Relaxed point defects in HfZr3O8 (P-1)

Each is one defect in a periodic cell, named by the atoms that it adds and removes. Nearby atoms may have rearranged, and its site needn't be the most stable one. Unless it was free, the lattice is the bulk crystal's, which may come from another functional.

One interstitial Li atom (Hf16LiO128Zr48, charge +1), relaxed in r2SCAN:
193
Lattice="-8.506 10.5327 0.0011 -10.2717 0.0485 10.4317 10.3038 -0.0302 10.4278" pbc="T T T"
O -0.283 0.066 1.23
O -4.467 5.399 1.275
O -2.162 4.466 1.731
O -6.441 9.704 1.714
Hf 1.211 0.953 2.346
Hf -2.907 6.367 2.388
Zr -5.577 4.18 2.824
Zr -9.874 9.4 2.822
O -2.069 0.835 3.458
O -6.33 6.108 3.471
O 0.782 2.496 3.802
O -4.428 2.529 3.862
O -3.982 5.171 3.94
O -8.697 7.778 3.866
O -3.547 7.785 3.853
O -8.267 10.409 3.92
O -1.584 3.447 4.348
O -5.868 8.741 4.338
O -6.749 3.48 4.357
O -11.016 8.737 4.365
Zr -0.884 1.531 4.984
Zr -6.024 1.555 4.994
Zr -10.28 6.808 5.005
Zr -5.132 6.803 4.986
Zr -3.344 3.742 5.434
Zr -7.602 8.997 5.439
Zr -2.46 8.987 5.431
Zr 1.793 3.737 5.472
O -2.61 1.812 6.071
O 2.535 1.81 6.074
O -6.869 7.085 6.077
O -1.729 7.062 6.072
O -5.384 0.136 6.501
O -0.235 0.109 6.473
O 4.898 0.092 6.48
O -9.631 5.392 6.495
O -4.493 5.375 6.487
O 0.656 5.355 6.491
O -4.926 2.774 6.573
O 0.21 2.752 6.551
O -9.19 8.034 6.572
O -4.049 8.018 6.561
O -2.148 4.433 6.949
O 3.003 4.42 6.947
O -1.267 9.681 6.946
O -7.294 4.451 6.964
O -11.549 9.726 6.964
O -6.404 9.7 6.95
Zr -3.795 1.12 7.612
Zr 1.351 1.09 7.602
Zr 6.482 1.077 7.599
Zr 2.245 6.346 7.604
Zr -8.045 6.381 7.61
Zr -2.907 6.362 7.6
Hf -10.716 4.203 8.04
Hf -5.577 4.181 8.043
Hf -0.434 4.159 8.038
Hf -9.829 9.446 8.042
Hf -4.688 9.426 8.034
Hf -14.974 9.474 8.053
O -7.226 0.833 8.733
O -2.062 0.813 8.691
O 3.077 0.789 8.685
O -11.458 6.1 8.7
O -6.314 6.076 8.693
O -1.179 6.05 8.689
O -4.463 2.54 9.095
O 0.694 2.514 9.071
O 5.841 2.503 9.076
O -9.586 2.561 9.092
O 1.132 5.122 9.15
O -13.843 7.832 9.089
O -8.701 7.802 9.085
O -3.558 7.786 9.075
O 1.579 7.757 9.073
O -3.126 10.394 9.148
O -4.012 5.146 9.159
O -9.156 5.166 9.158
O -13.414 10.443 9.169
O -8.262 10.408 9.153
O -1.61 3.45 9.543
O 3.532 3.434 9.539
O -11.905 3.49 9.538
O -16.163 8.747 9.541
O -5.867 8.715 9.543
O -0.718 8.698 9.54
O -6.768 3.479 9.567
O -11.006 8.741 9.551
Zr -0.872 1.528 10.21
Zr 4.263 1.517 10.206
Zr -11.191 1.573 10.187
Zr -6.031 1.566 10.23
Zr -15.417 6.839 10.215
Zr -10.273 6.824 10.214
Zr -5.128 6.807 10.205
Zr 0.009 6.768 10.206
Zr 1.808 3.723 10.645
Zr 6.948 3.709 10.646
Zr -8.503 3.766 10.632
Zr -3.322 3.75 10.641
Zr 2.672 8.932 10.613
Zr -7.59 9.006 10.65
Zr -2.449 9.001 10.633
Zr -12.733 9.041 10.651
O -2.604 1.832 11.308
O 2.537 1.804 11.305
O 7.674 1.784 11.3
O 3.422 7.037 11.299
O -11.997 7.121 11.317
O -6.855 7.07 11.314
O -1.708 7.083 11.304
O -7.749 1.889 11.417
O -0.204 0.127 11.699
O 4.94 0.124 11.697
O -5.354 0.172 11.71
O -9.575 5.403 11.702
O -4.435 5.42 11.71
O 0.686 5.368 11.698
O -10.088 2.746 11.762
O 0.231 2.735 11.774
O 5.374 2.728 11.774
O -4.908 2.787 11.794
O -9.16 8.017 11.783
O -4.014 8.018 11.771
O 1.112 7.96 11.776
O -14.313 8.063 11.781
O -7.291 4.431 12.24
O 2.992 4.443 12.169
O -2.154 4.477 12.173
O -6.404 9.73 12.167
O -1.283 9.706 12.175
O -11.552 9.767 12.171
Hf -3.775 1.132 12.821
Hf 1.363 1.098 12.817
Hf 6.502 1.088 12.817
Hf 2.249 6.337 12.819
Hf -8.02 6.383 12.836
Hf -2.861 6.4 12.82
Zr -10.712 4.206 13.24
Zr -0.415 4.16 13.25
Zr -4.668 9.44 13.25
Zr -14.962 9.489 13.245
Li -7.611 2.874 13.272
Zr -5.425 4.263 13.259
Zr -9.815 9.449 13.251
O -2.066 0.847 13.904
O 3.084 0.833 13.899
O -7.242 0.927 13.867
O -11.453 6.129 13.896
O -6.28 6.129 13.899
O -1.153 6.105 13.893
O 0.728 2.507 14.29
O -4.402 2.563 14.296
O -8.665 7.79 14.291
O -3.519 7.799 14.291
O 1.169 5.145 14.371
O -9.109 5.182 14.375
O -3.923 5.209 14.392
O -8.231 10.435 14.366
O -3.081 10.431 14.374
O -13.392 10.48 14.37
O -6.726 3.498 14.748
O -1.587 3.47 14.786
O -10.995 8.748 14.776
O -5.84 8.745 14.788
Zr -0.864 1.54 15.419
Zr -6.002 1.562 15.426
Zr -10.263 6.827 15.419
Zr -5.103 6.833 15.439
Zr 1.815 3.727 15.869
Zr -3.312 3.752 15.887
Zr -7.582 9.021 15.867
Zr -2.445 9.007 15.876
O -2.601 1.828 16.512
O 2.547 1.805 16.516
O -6.851 7.096 16.509
O -1.716 7.073 16.513
O -0.221 0.118 16.914
O -4.47 5.389 16.925
O -4.929 2.779 16.989
O 0.222 2.756 17.002
O -9.175 8.045 16.994
O -4.031 8.036 17.007
O -2.128 4.449 17.396
O -6.384 9.717 17.389
Zr 1.363 1.104 18.037
Zr -2.886 6.379 18.046
Hf -5.552 4.19 18.473
Hf -9.821 9.454 18.457
O -2.059 0.818 19.105
O -6.299 6.084 19.122
O -3.995 5.156 19.589
O -8.256 10.417 19.574
